Relaxed structures: R-3m CdCl2(0001) on F-43m AlAs(110)

11 cells of CdCl2(0001) on 6 of AlAs(110), with [41-50] along [1-1-1]; the film is strained by +1.7% and −4.6% in the plane and +1.7% along its normal. The learned potential PET-MAD placed the film on the substrate, for up to three pairs of terminations. DFT then relaxed up to 6 Å on each side of the interface, with the rest of the substrate held and the rest of the film rigid, and the same atoms of each slab alone.

The interface (54 Al, 54 As, 44 Cd and 88 Cl atoms), relaxed in r2SCAN+rVV10:
240
Lattice="8.0146 5.6672 0 -8.0146 11.3344 0 0 0 53.76" pbc="T T F"
As -2.008 4.08 6.704
As 2 4.08 6.704
As -6.015 9.747 6.704
As -2.008 9.747 6.704
As 2 9.747 6.704
As -2.008 15.415 6.704
Al -0.003 5.238 7.384
Al 4.004 5.238 7.384
Al -4.011 10.906 7.384
Al -0.003 10.905 7.384
Al 4.004 10.905 7.384
Al -0.003 16.573 7.384
Al -2.003 2.849 8.826
Al 2.004 2.849 8.826
Al -6.01 8.516 8.826
Al -2.003 8.516 8.826
Al 2.004 8.516 8.826
Al -2.003 14.183 8.826
As -0.001 1.425 8.94
As -4.008 7.093 8.94
As -0.001 7.093 8.94
As 4.007 7.093 8.94
As -4.008 12.76 8.94
As -0.001 12.76 8.94
As -2.003 4.222 10.903
As 2.005 4.222 10.903
Al 0.002 5.652 10.943
Al 4.009 5.652 10.943
As -6.01 9.889 10.903
As -2.003 9.889 10.903
As 2.004 9.889 10.903
Al -4.006 11.32 10.943
Al 0.002 11.32 10.943
Al 4.009 11.32 10.943
As -2.003 15.557 10.903
Al 0.001 16.987 10.943
As 0 1.417 12.925
Al -2.004 2.834 12.925
Al 2.004 2.834 12.925
As -4.007 7.084 12.925
As 0 7.084 12.925
As 4.007 7.084 12.925
Al -6.011 8.501 12.925
Al -2.004 8.501 12.925
Al 2.004 8.501 12.925
As -4.007 12.751 12.925
As 0 12.751 12.925
Al -2.004 14.168 12.925
Al 0 0 14.929
As -2.004 4.25 14.929
As 2.004 4.25 14.929
As 6.011 4.25 14.929
Al -4.007 5.667 14.929
Al 0 5.667 14.929
Al 4.007 5.667 14.929
As -6.011 9.918 14.929
As -2.004 9.918 14.929
As 2.004 9.918 14.929
Al -4.007 11.334 14.929
Al 0 11.334 14.929
As 0 1.417 16.933
Al -2.004 2.834 16.933
Al 2.004 2.834 16.933
As -4.007 7.084 16.933
As 0 7.084 16.933
As 4.007 7.084 16.933
Al -6.011 8.501 16.933
Al -2.004 8.501 16.933
Al 2.004 8.501 16.933
As -4.007 12.751 16.933
As 0 12.751 16.933
Al -2.004 14.168 16.933
Al -0.003 5.656 18.917
Al 4.008 5.654 18.916
As 2 9.897 18.948
Al -4.009 11.324 18.919
Al -0.003 11.325 18.918
Al 4.005 11.324 18.918
Al 0.002 16.99 18.918
As -2.006 4.228 18.955
As 2.002 4.228 18.957
As -6.011 9.891 18.96
As -2.006 9.894 18.955
As -2.003 15.561 18.956
As 0.002 1.43 20.927
As -4.012 7.09 20.932
As -0.007 7.092 20.927
As 4.008 7.095 20.921
As -4.011 12.767 20.927
As -0.003 12.764 20.929
Al -2.002 2.849 21.018
Al 2.004 2.857 21.028
Al -6.014 8.518 21.031
Al -2.011 8.517 21.02
Al 1.999 8.512 21.003
Al -2.007 14.188 21.024
Al 0 5.249 22.493
Al 4.011 5.256 22.488
Al -4.021 10.925 22.491
Al -0.007 10.915 22.484
Al 4.007 10.904 22.486
Al -0.002 16.587 22.488
As 1.996 9.732 23.13
As -2.018 9.753 23.141
As -2 4.067 23.154
As 2.009 4.086 23.16
As -6.019 9.748 23.162
As -2.003 15.415 23.154
Cl 0.542 2.718 26.371
Cl 4.202 3.76 26.378
Cl 1.271 6.364 26.426
Cl 4.912 7.365 26.377
Cl -5.204 7.832 26.445
Cl -4.5 11.476 26.363
Cl -0.849 12.472 26.39
Cl -0.146 16.135 26.37
Cl -2.363 5.358 26.513
Cl -1.559 8.892 26.542
Cl 2.038 9.976 26.576
Cd -1.597 3.242 27.843
Cd 2.044 4.277 27.816
Cd 5.692 5.314 27.832
Cd -6.688 12.016 27.84
Cd -3.035 13.045 27.821
Cd 0.614 14.07 27.812
Cd 2.785 7.876 27.921
Cd -3.764 9.434 27.884
Cd -0.852 6.852 28.013
Cd -0.131 10.472 28.012
Cd 3.515 11.505 28.048
Cl 2.807 2.225 29.293
Cl 3.534 5.804 29.322
Cl 7.168 6.854 29.307
Cl -5.943 9.968 29.303
Cl -1.554 14.593 29.283
Cl -0.083 4.755 29.351
Cl -3.027 7.421 29.448
Cl 0.652 8.398 29.445
Cl 4.304 9.398 29.396
Cl -2.331 11.028 29.363
Cl 1.318 12.084 29.418
Cl -1.681 3.214 32.33
Cl 1.962 4.244 32.33
Cl 5.605 5.274 32.33
Cl -0.953 6.82 32.33
Cl 2.69 7.851 32.33
Cl -3.867 9.396 32.33
Cl -0.224 10.427 32.33
Cl 3.419 11.457 32.33
Cl -6.782 11.972 32.33
Cl -3.139 13.003 32.33
Cl 0.504 14.033 32.33
Cd 2.705 2.189 33.8
Cd -0.209 4.765 33.8
Cd 3.434 5.795 33.8
Cd 7.077 6.825 33.8
Cd -3.124 7.341 33.8
Cd 0.519 8.371 33.8
Cd 4.162 9.401 33.8
Cd -6.038 9.917 33.8
Cd -2.395 10.947 33.8
Cd 1.248 11.977 33.8
Cd -1.666 14.553 33.8
Cl 0.533 2.709 35.269
Cl 4.176 3.739 35.269
Cl -2.381 5.285 35.269
Cl 1.262 6.315 35.269
Cl 4.905 7.346 35.269
Cl -5.296 7.861 35.269
Cl -1.653 8.891 35.269
Cl 1.99 9.922 35.269
Cl -4.567 11.467 35.269
Cl -0.924 12.498 35.269
Cl -0.196 16.104 35.269
Cl 2.69 2.183 38.22
Cl -0.224 4.759 38.22
Cl 3.419 5.79 38.22
Cl 7.062 6.82 38.22
Cl -3.139 7.335 38.22
Cl 0.504 8.366 38.22
Cl 4.147 9.396 38.22
Cl -6.053 9.911 38.22
Cl -2.41 10.942 38.22
Cl 1.233 11.972 38.22
Cl -1.681 14.548 38.22
Cd 0.519 2.704 39.69
Cd 4.162 3.734 39.69
Cd -2.395 5.28 39.69
Cd 1.248 6.31 39.69
Cd 4.891 7.341 39.69
Cd -5.309 7.856 39.69
Cd -1.667 8.886 39.69
Cd 1.977 9.917 39.69
Cd -4.581 11.462 39.69
Cd -0.938 12.493 39.69
Cd -0.209 16.099 39.69
Cl -1.653 3.224 41.16
Cl 1.99 4.255 41.16
Cl 5.633 5.285 41.16
Cl -0.924 6.831 41.16
Cl 2.719 7.861 41.16
Cl -3.839 9.407 41.16
Cl -0.196 10.437 41.16
Cl 3.447 11.467 41.16
Cl -6.753 11.983 41.16
Cl -3.11 13.013 41.16
Cl 0.533 14.043 41.16
Cl 0.43 2.676 44.114
Cl 4.073 3.706 44.114
Cl -2.485 5.252 44.114
Cl 1.159 6.282 44.114
Cl 4.801 7.313 44.114
Cl -5.399 7.828 44.114
Cl -1.756 8.858 44.114
Cl 1.887 9.889 44.114
Cl -4.67 11.434 44.114
Cl -1.027 12.465 44.114
Cl -0.299 16.071 44.114
Cd -1.735 3.2 45.581
Cd 1.908 4.23 45.581
Cd 5.551 5.261 45.581
Cd -1.006 6.806 45.581
Cd 2.637 7.837 45.581
Cd -3.92 9.382 45.581
Cd -0.277 10.413 45.581
Cd 3.366 11.443 45.581
Cd -6.835 11.958 45.581
Cd -3.192 12.989 45.581
Cd 0.451 14.019 45.581
Cl 2.655 2.178 47.052
Cl -0.259 4.754 47.052
Cl 3.384 5.784 47.052
Cl 7.027 6.815 47.052
Cl -3.173 7.33 47.052
Cl 0.47 8.36 47.052
Cl 4.112 9.391 47.052
Cl -6.088 9.906 47.052
Cl -2.445 10.936 47.052
Cl 1.198 11.967 47.052
Cl -1.716 14.543 47.052

The strained slab of R-3m CdCl2(0001) alone (44 Cd and 88 Cl atoms), relaxed in r2SCAN+rVV10:
132
Lattice="8.0146 5.6672 0 -8.0146 11.3344 0 0 0 34.56" pbc="T T F"
Cl 0.576 2.713 6.963
Cl 4.218 3.743 6.962
Cl -2.338 5.289 6.963
Cl 1.305 6.319 6.963
Cl 4.947 7.351 6.963
Cl -5.253 7.866 6.962
Cl -1.611 8.898 6.963
Cl 2.033 9.927 6.963
Cl -4.524 11.472 6.962
Cl -0.88 12.503 6.962
Cl -0.153 16.108 6.961
Cd -1.592 3.237 8.437
Cd 2.051 4.267 8.436
Cd 5.694 5.298 8.433
Cd -0.863 6.845 8.435
Cd 2.78 7.874 8.435
Cd -3.778 9.42 8.436
Cd -0.135 10.451 8.436
Cd 3.509 11.482 8.433
Cd -6.692 11.995 8.435
Cd -3.048 13.026 8.435
Cd 0.595 14.056 8.435
Cl 2.801 2.214 9.902
Cl -0.113 4.792 9.901
Cl 3.529 5.822 9.9
Cl 7.173 6.852 9.901
Cl -3.028 7.368 9.9
Cl 0.615 8.399 9.902
Cl 4.258 9.429 9.901
Cl -5.943 9.943 9.904
Cl -2.3 10.973 9.902
Cl 1.344 12.004 9.901
Cl -1.57 14.579 9.901
Cl -1.678 3.209 12.877
Cl 1.965 4.239 12.877
Cl 5.608 5.27 12.877
Cl -0.95 6.816 12.877
Cl 2.693 7.846 12.877
Cl -3.864 9.392 12.877
Cl -0.221 10.422 12.877
Cl 3.422 11.452 12.877
Cl -6.778 11.968 12.877
Cl -3.135 12.998 12.877
Cl 0.508 14.028 12.877
Cd 2.708 2.184 14.346
Cd -0.206 4.76 14.346
Cd 3.437 5.79 14.346
Cd 7.08 6.821 14.346
Cd -3.121 7.336 14.346
Cd 0.522 8.366 14.346
Cd 4.165 9.397 14.346
Cd -6.035 9.912 14.346
Cd -2.392 10.942 14.346
Cd 1.251 11.973 14.346
Cd -1.663 14.549 14.346
Cl 0.536 2.704 15.816
Cl 4.179 3.735 15.816
Cl -2.378 5.28 15.816
Cl 1.265 6.311 15.816
Cl 4.908 7.341 15.816
Cl -5.293 7.856 15.816
Cl -1.65 8.887 15.816
Cl 1.993 9.917 15.816
Cl -4.564 11.463 15.816
Cl -0.921 12.493 15.816
Cl -0.193 16.1 15.816
Cl 2.693 2.179 18.767
Cl -0.221 4.755 18.767
Cl 3.422 5.785 18.767
Cl 7.065 6.816 18.767
Cl -3.135 7.331 18.767
Cl 0.508 8.361 18.767
Cl 4.151 9.392 18.767
Cl -6.05 9.907 18.767
Cl -2.407 10.937 18.767
Cl 1.236 11.967 18.767
Cl -1.678 14.543 18.767
Cd 0.522 2.699 20.236
Cd 4.165 3.73 20.236
Cd -2.392 5.275 20.236
Cd 1.251 6.306 20.236
Cd 4.894 7.336 20.236
Cd -5.306 7.851 20.236
Cd -1.663 8.882 20.236
Cd 1.98 9.912 20.236
Cd -4.578 11.458 20.236
Cd -0.935 12.488 20.236
Cd -0.206 16.094 20.236
Cl -1.65 3.22 21.706
Cl 1.993 4.25 21.706
Cl 5.636 5.28 21.706
Cl -0.921 6.826 21.706
Cl 2.722 7.856 21.706
Cl -3.835 9.402 21.706
Cl -0.192 10.432 21.706
Cl 3.45 11.463 21.706
Cl -6.75 11.978 21.706
Cl -3.107 13.008 21.706
Cl 0.536 14.039 21.706
Cl 0.433 2.671 24.661
Cl 4.076 3.702 24.661
Cl -2.481 5.247 24.661
Cl 1.162 6.278 24.661
Cl 4.805 7.308 24.661
Cl -5.396 7.823 24.661
Cl -1.753 8.854 24.661
Cl 1.89 9.884 24.661
Cl -4.667 11.43 24.661
Cl -1.024 12.46 24.661
Cl -0.296 16.067 24.661
Cd -1.732 3.195 26.127
Cd 1.911 4.226 26.127
Cd 5.555 5.256 26.127
Cd -1.003 6.802 26.127
Cd 2.64 7.832 26.127
Cd -3.917 9.378 26.127
Cd -0.274 10.408 26.127
Cd 3.369 11.438 26.127
Cd -6.832 11.954 26.127
Cd -3.189 12.984 26.127
Cd 0.454 14.014 26.127
Cl 2.658 2.173 27.599
Cl -0.256 4.749 27.599
Cl 3.387 5.78 27.599
Cl 7.03 6.81 27.599
Cl -3.17 7.325 27.599
Cl 0.473 8.356 27.599
Cl 4.116 9.386 27.599
Cl -6.085 9.901 27.599
Cl -2.442 10.932 27.599
Cl 1.201 11.962 27.599
Cl -1.713 14.538 27.599
